Relaxed surfaces of GeIr4Ni9Te25 (P3)

Miller indices refer to the conventional cell with roughly a = 14.0 Å, c = 5.4 Å. A slab's termination, or an adsorbate's site, needn't be the most stable one. Unless it was free, the lattice is the bulk crystal's, which may come from another functional.

A (0001) slab (2 Ge, 8 Ir, 18 Ni and 50 Te atoms), relaxed in r2SCAN with the first 26 atoms held:
78
Lattice="14.0643 0 0 -7.0322 12.1801 0 0 0 22.5889" pbc="T T F"
Te 2.709 5.277 9.741
Te -3.817 7.196 9.741
Te 1.108 11.888 9.741
Te 5.388 2.468 9.778
Te 9.234 3.432 9.778
Te 6.475 6.28 9.778
Te 0 8.12 9.806
Te 11.843 0.639 9.89
Te 1.664 1.604 9.89
Te -1.097 4.499 9.908
Te 3.685 8.98 9.908
Te 7.59 9.937 9.89
Te -2.587 10.881 9.908
Te 3.821 0.949 12.737
Te 7.586 1.815 12.681
Te 11.332 2.835 12.737
Te 1.087 3.772 12.729
Te 4.811 4.703 12.681
Te 8.699 5.662 12.681
Te 5.943 8.397 12.737
Te -4.309 9.353 12.729
Te 3.222 11.235 12.729
Te -1.578 6.527 12.763
Te 2.169 7.55 12.763
Te -0.59 10.283 12.763
Ge 0 0 13.253
Te 3.832 0.973 7.193
Te 7.591 1.791 7.174
Te 11.305 2.832 7.193
Te 1.089 3.772 7.188
Te 4.787 4.711 7.174
Te 8.718 5.679 7.174
Te -1.576 6.528 7.226
Te 2.166 7.551 7.226
Te 5.959 8.375 7.193
Te -4.31 9.35 7.188
Te -0.591 10.28 7.226
Te 3.22 11.237 7.188
Ge 0 0 7.798
Ni 5.965 0.284 8.525
Ni 9.743 1.243 8.504
Ir -0.574 2.256 8.54
Ni 3.237 3.121 8.504
Ir 7.032 4.06 8.462
Ni 10.836 5.023 8.525
Ni 0.574 5.96 8.533
Ni 4.296 6.873 8.525
Ni 8.117 7.816 8.504
Ni -2.157 8.703 8.533
Ni 1.584 9.697 8.533
Ir 5.365 10.555 8.54
Ir -4.792 11.549 8.54
Ni 5.976 0.281 14.012
Ni 9.747 1.244 13.984
Ni 3.236 3.117 13.984
Ir 7.032 4.06 13.969
Ni 10.833 5.035 14.012
Ni 0.573 5.962 14.033
Ni 4.287 6.864 14.012
Ni 8.114 7.82 13.984
Ni -2.155 8.702 14.033
Ni 1.582 9.695 14.033
Ir -0.57 2.246 14.053
Ir 5.372 10.563 14.053
Ir -4.802 11.551 14.053
Te 5.37 2.442 15.3
Te 9.265 3.43 15.3
Te 2.701 5.263 15.293
Te 6.462 6.309 15.3
Te -3.825 7.209 15.293
Te 0 8.12 15.347
Te 1.124 11.888 15.293
Te 11.828 0.634 15.411
Te 1.667 1.62 15.411
Te -1.107 4.536 15.395
Te 3.657 8.954 15.395
Te 7.601 9.927 15.411
Te -2.551 10.87 15.395

A (0001) slab (2 Ge, 8 Ir, 18 Ni and 50 Te atoms), relaxed in r2SCAN with the first 39 atoms held:
78
Lattice="14.0643 0 0 -7.0322 12.1801 0 0 0 22.5889" pbc="T T F"
Te 3.832 0.973 5.943
Te 7.591 1.791 5.924
Te 11.305 2.832 5.943
Te 1.089 3.772 5.938
Te 4.787 4.711 5.924
Te 8.718 5.679 5.924
Te 5.959 8.375 5.943
Te -4.31 9.35 5.938
Te 3.22 11.237 5.938
Te -1.576 6.528 5.976
Te 2.166 7.551 5.976
Te -0.591 10.28 5.976
Ge 0 0 6.548
Ir 7.032 4.06 7.212
Ni 5.965 0.284 7.275
Ni 9.743 1.243 7.254
Ir -0.574 2.256 7.29
Ni 3.237 3.121 7.254
Ni 10.836 5.023 7.275
Ni 0.574 5.96 7.283
Ni 4.296 6.873 7.275
Ni 8.117 7.816 7.254
Ni -2.157 8.703 7.283
Ni 1.584 9.697 7.283
Ir 5.365 10.555 7.29
Ir -4.792 11.549 7.29
Te 5.388 2.468 8.528
Te 9.234 3.432 8.528
Te 2.709 5.277 8.491
Te 6.475 6.28 8.528
Te -3.817 7.196 8.491
Te 1.108 11.888 8.491
Te 11.843 0.639 8.64
Te 1.664 1.604 8.64
Te 0 8.12 8.556
Te 7.59 9.937 8.64
Te -1.097 4.499 8.658
Te 3.685 8.98 8.658
Te -2.587 10.881 8.658
Te 3.824 0.956 11.529
Te 7.59 1.819 11.457
Te 11.324 2.834 11.529
Te 1.092 3.76 11.517
Te 4.812 4.697 11.457
Te 8.694 5.664 11.457
Te -1.575 6.534 11.533
Te 2.161 7.549 11.533
Te 5.948 8.39 11.529
Te -4.322 9.355 11.517
Te -0.586 10.277 11.533
Te 3.23 11.246 11.517
Ge 0 0 12.109
Ir 7.032 4.06 12.746
Ni 5.983 0.278 12.786
Ni 9.746 1.246 12.773
Ni 3.238 3.117 12.773
Ni 10.832 5.042 12.786
Ni 0.572 5.962 12.807
Ni 4.282 6.86 12.786
Ni 8.112 7.818 12.773
Ni -2.155 8.704 12.807
Ni 1.583 9.695 12.807
Ir -0.575 2.252 12.858
Ir 5.369 10.556 12.858
Ir -4.794 11.552 12.858
Te 5.375 2.439 14.079
Te 9.265 3.436 14.079
Te 2.697 5.265 14.069
Te 6.457 6.306 14.079
Te -3.821 7.212 14.069
Te 0 8.12 14.116
Te 1.124 11.884 14.069
Te 11.816 0.634 14.214
Te 1.673 1.63 14.214
Te -1.112 4.551 14.176
Te 3.647 8.942 14.176
Te 7.607 9.916 14.214
Te -2.535 10.867 14.176

A (0001) slab with H added as an adsorbate (2 Ge, 1 H, 8 Ir, 18 Ni and 50 Te atoms), relaxed in r2SCAN with the first 39 atoms held:
79
Lattice="14.0643 0 0 -7.0322 12.1801 0 0 0 22.5889" pbc="T T F"
Te 11.828 0.634 5.928
Te 1.667 1.62 5.928
Te -1.107 4.536 5.944
Te 3.657 8.954 5.944
Te 7.601 9.927 5.928
Te -2.551 10.87 5.944
Te 5.37 2.442 6.039
Te 9.265 3.43 6.039
Te 2.701 5.263 6.046
Te 6.462 6.309 6.039
Te -3.825 7.209 6.046
Te 0 8.12 5.992
Te 1.124 11.888 6.046
Ni 5.976 0.281 7.327
Ir -0.57 2.246 7.286
Ni 10.833 5.035 7.327
Ni 0.573 5.962 7.305
Ni 4.287 6.864 7.327
Ni -2.155 8.702 7.305
Ni 1.582 9.695 7.305
Ir 5.372 10.563 7.286
Ir -4.802 11.551 7.286
Ni 9.747 1.244 7.355
Ni 3.236 3.117 7.355
Ir 7.032 4.06 7.37
Ni 8.114 7.82 7.355
Ge 0 0 8.086
Te 3.821 0.949 8.602
Te 11.332 2.835 8.602
Te 1.087 3.772 8.61
Te -1.578 6.527 8.576
Te 2.169 7.55 8.576
Te 5.943 8.397 8.602
Te -4.309 9.353 8.61
Te -0.59 10.283 8.576
Te 3.222 11.235 8.61
Te 7.586 1.815 8.658
Te 4.811 4.703 8.658
Te 8.699 5.662 8.658
Te 1.656 1.615 11.433
Te -2.606 10.859 11.447
Te -1.105 4.491 11.455
Te -0.008 8.125 11.511
Te 3.718 9.015 11.538
Te 11.83 0.563 11.568
Te 5.375 2.45 11.555
Te 9.241 3.391 11.587
Te 2.714 5.288 11.567
Te 6.467 6.266 11.575
Te -3.846 7.163 11.603
Te 7.548 9.922 11.568
Te 1.088 11.887 11.588
Ni 5.958 0.276 12.809
Ir -0.591 2.261 12.814
Ni 3.23 3.125 12.816
Ni 10.819 5.003 12.831
Ni 0.57 5.965 12.783
Ni 4.286 6.838 12.835
Ni -2.178 8.678 12.798
Ni 1.548 9.696 12.816
Ir -4.784 11.541 12.813
Ni 9.712 1.212 12.887
Ir 7.023 4.036 12.877
Ni 8.102 7.777 12.885
Ir 5.343 10.516 13.027
Ge 0.115 0.111 13.604
Te 3.848 0.984 14.134
Te 1.086 3.81 14.133
Te -1.578 6.513 14.101
Te 2.137 7.538 14.107
Te -0.631 10.264 14.105
Te 7.564 1.777 14.182
Te 11.282 2.823 14.17
Te 4.773 4.673 14.165
Te 8.708 5.64 14.185
Te 5.939 8.223 14.235
Te -4.299 9.325 14.162
Te 3.079 11.205 14.237
H 5.983 11.109 14.427

A (0001) slab with S added as an adsorbate (2 Ge, 8 Ir, 18 Ni, 1 S and 50 Te atoms), relaxed in r2SCAN with the first 39 atoms held:
79
Lattice="14.0643 0 0 -7.0322 12.1801 0 0 0 22.5889" pbc="T T F"
Te 11.828 0.634 5.928
Te 1.667 1.62 5.928
Te -1.107 4.536 5.944
Te 3.657 8.954 5.944
Te 7.601 9.927 5.928
Te -2.551 10.87 5.944
Te 5.37 2.442 6.039
Te 9.265 3.43 6.039
Te 2.701 5.263 6.046
Te 6.462 6.309 6.039
Te -3.825 7.209 6.046
Te 0 8.12 5.992
Te 1.124 11.888 6.046
Ni 5.976 0.281 7.327
Ir -0.57 2.246 7.286
Ni 10.833 5.035 7.327
Ni 0.573 5.962 7.305
Ni 4.287 6.864 7.327
Ni -2.155 8.702 7.305
Ni 1.582 9.695 7.305
Ir 5.372 10.563 7.286
Ir -4.802 11.551 7.286
Ni 9.747 1.244 7.355
Ni 3.236 3.117 7.355
Ir 7.032 4.06 7.37
Ni 8.114 7.82 7.355
Ge 0 0 8.086
Te 3.821 0.949 8.602
Te 11.332 2.835 8.602
Te 1.087 3.772 8.61
Te -1.578 6.527 8.576
Te 2.169 7.55 8.576
Te 5.943 8.397 8.602
Te -4.309 9.353 8.61
Te -0.59 10.283 8.576
Te 3.222 11.235 8.61
Te 7.586 1.815 8.658
Te 4.811 4.703 8.658
Te 8.699 5.662 8.658
Te 11.818 0.625 11.371
Te -1.077 4.482 11.438
Te 3.701 8.955 11.436
Te 9.229 3.443 11.534
Te 0.007 8.07 11.483
Te 1.096 11.857 11.518
Te 1.689 1.506 11.65
Te 5.395 2.45 11.599
Te 2.751 5.232 11.626
Te 6.5 6.325 11.609
Te -3.823 7.192 11.611
Te 7.683 10.016 11.641
Te -2.633 10.877 11.578
Ni 1.58 9.667 12.75
Ni 6.034 0.284 12.824
Ni 9.719 1.233 12.759
Ir -0.613 2.231 12.767
Ni 10.826 5.019 12.803
Ni 0.598 5.921 12.797
Ni 4.315 6.864 12.834
Ni -2.116 8.636 12.813
Ir 5.347 10.567 12.759
Ni 3.272 3.099 12.92
Ir 7.043 4.071 12.884
Ni 8.152 7.825 12.919
Ir -4.642 11.514 13.091
Ge 13.771 0.069 13.82
Te 11.253 2.819 14.096
Te -1.543 6.467 14.108
Te 2.166 7.542 14.09
Te -0.546 10.244 14.088
Te 3.163 11.228 14.079
Te 7.637 1.8 14.155
Te 1.07 3.742 14.15
Te 4.818 4.729 14.201
Te 8.731 5.657 14.191
Te 5.955 8.4 14.16
Te 4.043 1.026 14.26
Te -4.163 9.203 14.264
S -5.785 11.831 15.268

A (0001) slab with S added as an adsorbate (2 Ge, 8 Ir, 18 Ni, 1 S and 50 Te atoms), relaxed in r2SCAN with the first 39 atoms held:
79
Lattice="14.0643 0 0 -7.0322 12.1801 0 0 0 22.5889" pbc="T T F"
Te 11.828 0.634 5.928
Te 1.667 1.62 5.928
Te -1.107 4.536 5.944
Te 3.657 8.954 5.944
Te 7.601 9.927 5.928
Te -2.551 10.87 5.944
Te 5.37 2.442 6.039
Te 9.265 3.43 6.039
Te 2.701 5.263 6.046
Te 6.462 6.309 6.039
Te -3.825 7.209 6.046
Te 0 8.12 5.992
Te 1.124 11.888 6.046
Ni 5.976 0.281 7.327
Ir -0.57 2.246 7.286
Ni 10.833 5.035 7.327
Ni 0.573 5.962 7.305
Ni 4.287 6.864 7.327
Ni -2.155 8.702 7.305
Ni 1.582 9.695 7.305
Ir 5.372 10.563 7.286
Ir -4.802 11.551 7.286
Ni 9.747 1.244 7.355
Ni 3.236 3.117 7.355
Ir 7.032 4.06 7.37
Ni 8.114 7.82 7.355
Ge 0 0 8.086
Te 3.821 0.949 8.602
Te 11.332 2.835 8.602
Te 1.087 3.772 8.61
Te -1.578 6.527 8.576
Te 2.169 7.55 8.576
Te 5.943 8.397 8.602
Te -4.309 9.353 8.61
Te -0.59 10.283 8.576
Te 3.222 11.235 8.61
Te 7.586 1.815 8.658
Te 4.811 4.703 8.658
Te 8.699 5.662 8.658
Te 1.667 1.61 11.414
Te -1.12 4.519 11.413
Te -0.161 8.047 11.406
Te 7.597 9.904 11.399
Te 11.861 0.617 11.458
Te 3.55 9.011 11.545
Te -2.651 10.914 11.549
Te 5.397 2.433 11.591
Te 9.283 3.367 11.644
Te 2.691 5.299 11.572
Te 6.448 6.242 11.565
Te -3.86 7.181 11.559
Te 1.158 11.856 11.798
Ir -0.535 2.282 12.718
Ni 1.392 9.551 12.732
Ir 5.429 10.52 12.732
Ni 3.239 3.132 12.805
Ni 10.845 5.055 12.798
Ni 0.54 5.981 12.769
Ni 4.265 6.855 12.82
Ni 8.096 7.785 12.807
Ni -2.218 8.702 12.803
Ir -4.884 11.57 12.82
Ni 5.938 0.281 12.899
Ir 7.054 4.024 12.897
Ni 9.859 1.224 13.003
Ge 13.935 0.046 13.768
Te 11.393 2.923 14.145
Te 1.1 3.794 14.093
Te -1.579 6.557 14.115
Te 2.125 7.566 14.114
Te 5.957 8.349 14.107
Te -4.39 9.341 14.144
Te -0.602 10.236 14.138
Te 3.754 1 14.169
Te 7.61 1.765 14.232
Te 4.796 4.69 14.165
Te 8.725 5.675 14.164
Te 3.788 11.477 14.55
S 12.757 0.133 15.79

A (0001) slab (2 Ge, 8 Ir, 18 Ni and 50 Te atoms), relaxed in r2SCAN with the first 39 atoms held:
78
Lattice="14.0643 0 0 -7.0322 12.1801 0 0 0 22.5889" pbc="T T F"
Te 11.828 0.634 5.928
Te 1.667 1.62 5.928
Te -1.107 4.536 5.944
Te 3.657 8.954 5.944
Te 7.601 9.927 5.928
Te -2.551 10.87 5.944
Te 5.37 2.442 6.039
Te 9.265 3.43 6.039
Te 2.701 5.263 6.046
Te 6.462 6.309 6.039
Te -3.825 7.209 6.046
Te 0 8.12 5.992
Te 1.124 11.888 6.046
Ni 5.976 0.281 7.327
Ir -0.57 2.246 7.286
Ni 10.833 5.035 7.327
Ni 0.573 5.962 7.305
Ni 4.287 6.864 7.327
Ni -2.155 8.702 7.305
Ni 1.582 9.695 7.305
Ir 5.372 10.563 7.286
Ir -4.802 11.551 7.286
Ni 9.747 1.244 7.355
Ni 3.236 3.117 7.355
Ir 7.032 4.06 7.37
Ni 8.114 7.82 7.355
Ge 0 0 8.086
Te 3.821 0.949 8.602
Te 11.332 2.835 8.602
Te 1.087 3.772 8.61
Te -1.578 6.527 8.576
Te 2.169 7.55 8.576
Te 5.943 8.397 8.602
Te -4.309 9.353 8.61
Te -0.59 10.283 8.576
Te 3.222 11.235 8.61
Te 7.586 1.815 8.658
Te 4.811 4.703 8.658
Te 8.699 5.662 8.658
Te 11.821 0.617 11.458
Te 1.645 1.619 11.453
Te -1.102 4.501 11.453
Te -0.014 8.12 11.531
Te 3.661 8.977 11.454
Te 7.595 9.925 11.454
Te -2.6 10.867 11.452
Te 5.364 2.46 11.573
Te 9.233 3.418 11.578
Te 2.703 5.282 11.592
Te 6.464 6.287 11.577
Te -3.824 7.177 11.592
Te 1.083 11.887 11.594
Ni 5.946 0.278 12.821
Ni 9.726 1.226 12.844
Ir -0.592 2.254 12.803
Ni 3.22 3.127 12.84
Ni 10.829 5.016 12.823
Ni 0.568 5.963 12.808
Ni 4.283 6.869 12.824
Ni 8.117 7.809 12.842
Ni -2.174 8.692 12.809
Ni 1.564 9.698 12.81
Ir 5.36 10.536 12.803
Ir -4.803 11.552 12.798
Ir 7.019 4.054 12.877
Ge 7.015 12.176 13.542
Te -1.583 6.52 14.117
Te 2.154 7.556 14.118
Te -0.613 10.274 14.115
Te 3.812 0.978 14.153
Te 7.578 1.784 14.166
Te 11.287 2.819 14.155
Te 1.072 3.774 14.155
Te 4.775 4.704 14.17
Te 8.709 5.672 14.168
Te 5.958 8.365 14.155
Te -4.319 9.351 14.154
Te 3.209 11.223 14.158

A (0001) slab (2 Ge, 8 Ir, 18 Ni and 50 Te atoms), relaxed in HSE06+D4 with the first 39 atoms held:
78
Lattice="14.0643 0 0 -7.0322 12.1801 0 0 0 22.5889" pbc="T T F"
Te 11.828 0.634 5.928
Te 1.667 1.62 5.928
Te -1.107 4.536 5.944
Te 3.657 8.954 5.944
Te 7.601 9.927 5.928
Te -2.551 10.87 5.944
Te 5.37 2.442 6.039
Te 9.265 3.43 6.039
Te 2.701 5.263 6.046
Te 6.462 6.309 6.039
Te -3.825 7.209 6.046
Te 0 8.12 5.992
Te 1.124 11.888 6.046
Ni 5.976 0.281 7.327
Ir -0.57 2.246 7.286
Ni 10.833 5.035 7.327
Ni 0.573 5.962 7.305
Ni 4.287 6.864 7.327
Ni -2.155 8.702 7.305
Ni 1.582 9.695 7.305
Ir 5.372 10.563 7.286
Ir -4.802 11.551 7.286
Ni 9.747 1.244 7.355
Ni 3.236 3.117 7.355
Ir 7.032 4.06 7.37
Ni 8.114 7.82 7.355
Ge 0 0 8.086
Te 3.821 0.949 8.602
Te 11.332 2.835 8.602
Te 1.087 3.772 8.61
Te -1.578 6.527 8.576
Te 2.169 7.55 8.576
Te 5.943 8.397 8.602
Te -4.309 9.353 8.61
Te -0.59 10.283 8.576
Te 3.222 11.235 8.61
Te 7.586 1.815 8.658
Te 4.811 4.703 8.658
Te 8.699 5.662 8.658
Te 11.852 0.621 11.099
Te 1.644 1.606 11.099
Te -1.09 4.475 11.077
Te 0 8.12 11.104
Te 3.701 8.999 11.077
Te 7.601 9.954 11.099
Te -2.612 10.886 11.077
Te 5.384 2.475 11.184
Te 9.229 3.425 11.184
Te 2.708 5.29 11.186
Te 6.483 6.28 11.184
Te -3.805 7.189 11.186
Te 1.096 11.881 11.186
Ni 5.967 0.291 12.391
Ni 9.732 1.231 12.411
Ir -0.581 2.252 12.412
Ni 3.232 3.136 12.411
Ni 10.829 5.022 12.391
Ni 0.572 5.968 12.375
Ni 4.301 6.867 12.391
Ni 8.132 7.813 12.411
Ni -2.15 8.701 12.375
Ni 1.578 9.691 12.375
Ir 5.372 10.551 12.412
Ir -4.792 11.557 12.412
Ir 7.032 4.06 12.467
Ge 0 0 13.174
Te -1.58 6.531 13.642
Te 2.166 7.547 13.642
Te -0.587 10.283 13.642
Te 3.847 1 13.692
Te 7.587 1.782 13.709
Te 11.275 2.832 13.692
Te 1.089 3.8 13.694
Te 4.782 4.718 13.709
Te 8.727 5.68 13.709
Te 5.974 8.348 13.692
Te -4.285 9.337 13.694
Te 3.197 11.223 13.694

A (0001) slab with H added as an adsorbate (2 Ge, 1 H, 8 Ir, 18 Ni and 50 Te atoms), relaxed in HSE06+D4 with the first 39 atoms held:
79
Lattice="14.0643 0 0 -7.0322 12.1801 0 0 0 22.5889" pbc="T T F"
Te 11.828 0.634 5.928
Te 1.667 1.62 5.928
Te -1.107 4.536 5.944
Te 3.657 8.954 5.944
Te 7.601 9.927 5.928
Te -2.551 10.87 5.944
Te 5.37 2.442 6.039
Te 9.265 3.43 6.039
Te 2.701 5.263 6.046
Te 6.462 6.309 6.039
Te -3.825 7.209 6.046
Te 0 8.12 5.992
Te 1.124 11.888 6.046
Ni 5.976 0.281 7.327
Ir -0.57 2.246 7.286
Ni 10.833 5.035 7.327
Ni 0.573 5.962 7.305
Ni 4.287 6.864 7.327
Ni -2.155 8.702 7.305
Ni 1.582 9.695 7.305
Ir 5.372 10.563 7.286
Ir -4.802 11.551 7.286
Ni 9.747 1.244 7.355
Ni 3.236 3.117 7.355
Ir 7.032 4.06 7.37
Ni 8.114 7.82 7.355
Ge 0 0 8.086
Te 3.821 0.949 8.602
Te 11.332 2.835 8.602
Te 1.087 3.772 8.61
Te -1.578 6.527 8.576
Te 2.169 7.55 8.576
Te 5.943 8.397 8.602
Te -4.309 9.353 8.61
Te -0.59 10.283 8.576
Te 3.222 11.235 8.61
Te 7.586 1.815 8.658
Te 4.811 4.703 8.658
Te 8.699 5.662 8.658
Te 1.654 1.611 11.076
Te -1.088 4.474 11.086
Te 0.009 8.127 11.104
Te 3.746 9.036 11.128
Te -2.62 10.881 11.083
Te 11.86 0.578 11.177
Te 5.389 2.472 11.172
Te 9.23 3.404 11.19
Te 2.724 5.298 11.172
Te 6.487 6.263 11.177
Te -3.82 7.174 11.197
Te 7.562 9.957 11.179
Te 1.086 11.886 11.179
Ni 5.968 0.295 12.389
Ni 9.72 1.219 12.438
Ir -0.581 2.265 12.423
Ni 3.24 3.137 12.4
Ni 10.821 5.012 12.4
Ni 0.578 5.973 12.365
Ni 4.304 6.851 12.395
Ni 8.118 7.795 12.439
Ni -2.157 8.691 12.375
Ni 1.565 9.697 12.378
Ir -4.778 11.551 12.428
Ir 7.033 4.051 12.469
Ir 5.348 10.527 12.594
Ge 0.128 0.125 13.228
Te -1.577 6.523 13.638
Te 2.161 7.544 13.639
Te -0.606 10.284 13.639
Te 3.872 1.01 13.69
Te 7.579 1.782 13.722
Te 11.264 2.837 13.703
Te 1.102 3.834 13.688
Te 4.78 4.7 13.707
Te 8.724 5.664 13.721
Te -4.275 9.317 13.705
Te 5.957 8.232 13.758
Te 3.08 11.212 13.761
H 5.972 11.119 14

A (0001) slab with S added as an adsorbate (2 Ge, 8 Ir, 18 Ni, 1 S and 50 Te atoms), relaxed in HSE06+D4 with the first 39 atoms held:
79
Lattice="14.0643 0 0 -7.0322 12.1801 0 0 0 22.5889" pbc="T T F"
Te 11.828 0.634 5.928
Te 1.667 1.62 5.928
Te -1.107 4.536 5.944
Te 3.657 8.954 5.944
Te 7.601 9.927 5.928
Te -2.551 10.87 5.944
Te 5.37 2.442 6.039
Te 9.265 3.43 6.039
Te 2.701 5.263 6.046
Te 6.462 6.309 6.039
Te -3.825 7.209 6.046
Te 0 8.12 5.992
Te 1.124 11.888 6.046
Ni 5.976 0.281 7.327
Ir -0.57 2.246 7.286
Ni 10.833 5.035 7.327
Ni 0.573 5.962 7.305
Ni 4.287 6.864 7.327
Ni -2.155 8.702 7.305
Ni 1.582 9.695 7.305
Ir 5.372 10.563 7.286
Ir -4.802 11.551 7.286
Ni 9.747 1.244 7.355
Ni 3.236 3.117 7.355
Ir 7.032 4.06 7.37
Ni 8.114 7.82 7.355
Ge 0 0 8.086
Te 3.821 0.949 8.602
Te 11.332 2.835 8.602
Te 1.087 3.772 8.61
Te -1.578 6.527 8.576
Te 2.169 7.55 8.576
Te 5.943 8.397 8.602
Te -4.309 9.353 8.61
Te -0.59 10.283 8.576
Te 3.222 11.235 8.61
Te 7.586 1.815 8.658
Te 4.811 4.703 8.658
Te 8.699 5.662 8.658
Te 11.808 0.626 11.037
Te -1.095 4.465 11.073
Te -0.005 8.088 11.086
Te 3.697 8.98 11.073
Te -2.662 10.89 11.142
Te 1.077 11.86 11.141
Te 1.645 1.511 11.234
Te 5.385 2.468 11.193
Te 9.203 3.44 11.157
Te 2.721 5.258 11.214
Te 6.484 6.305 11.201
Te -3.825 7.19 11.2
Te 7.644 10.025 11.229
Ni 1.564 9.672 12.343
Ni 5.999 0.292 12.379
Ni 9.698 1.235 12.358
Ir -0.627 2.233 12.385
Ni 10.804 5.019 12.382
Ni 0.573 5.938 12.374
Ni 4.301 6.863 12.401
Ni -2.134 8.657 12.367
Ir 5.336 10.574 12.377
Ni 3.24 3.11 12.455
Ir 7.021 4.07 12.468
Ni 8.133 7.825 12.455
Ir -4.673 11.519 12.626
Ge 13.763 0.072 13.416
Te -1.577 6.488 13.64
Te 2.156 7.538 13.633
Te -0.58 10.265 13.623
Te 3.139 11.231 13.644
Te 7.597 1.79 13.697
Te 11.221 2.827 13.657
Te 1.065 3.765 13.687
Te 4.783 4.726 13.726
Te 8.713 5.67 13.722
Te 5.952 8.376 13.692
Te 4.003 1.036 13.76
Te -4.191 9.213 13.761
S -5.759 11.814 14.81
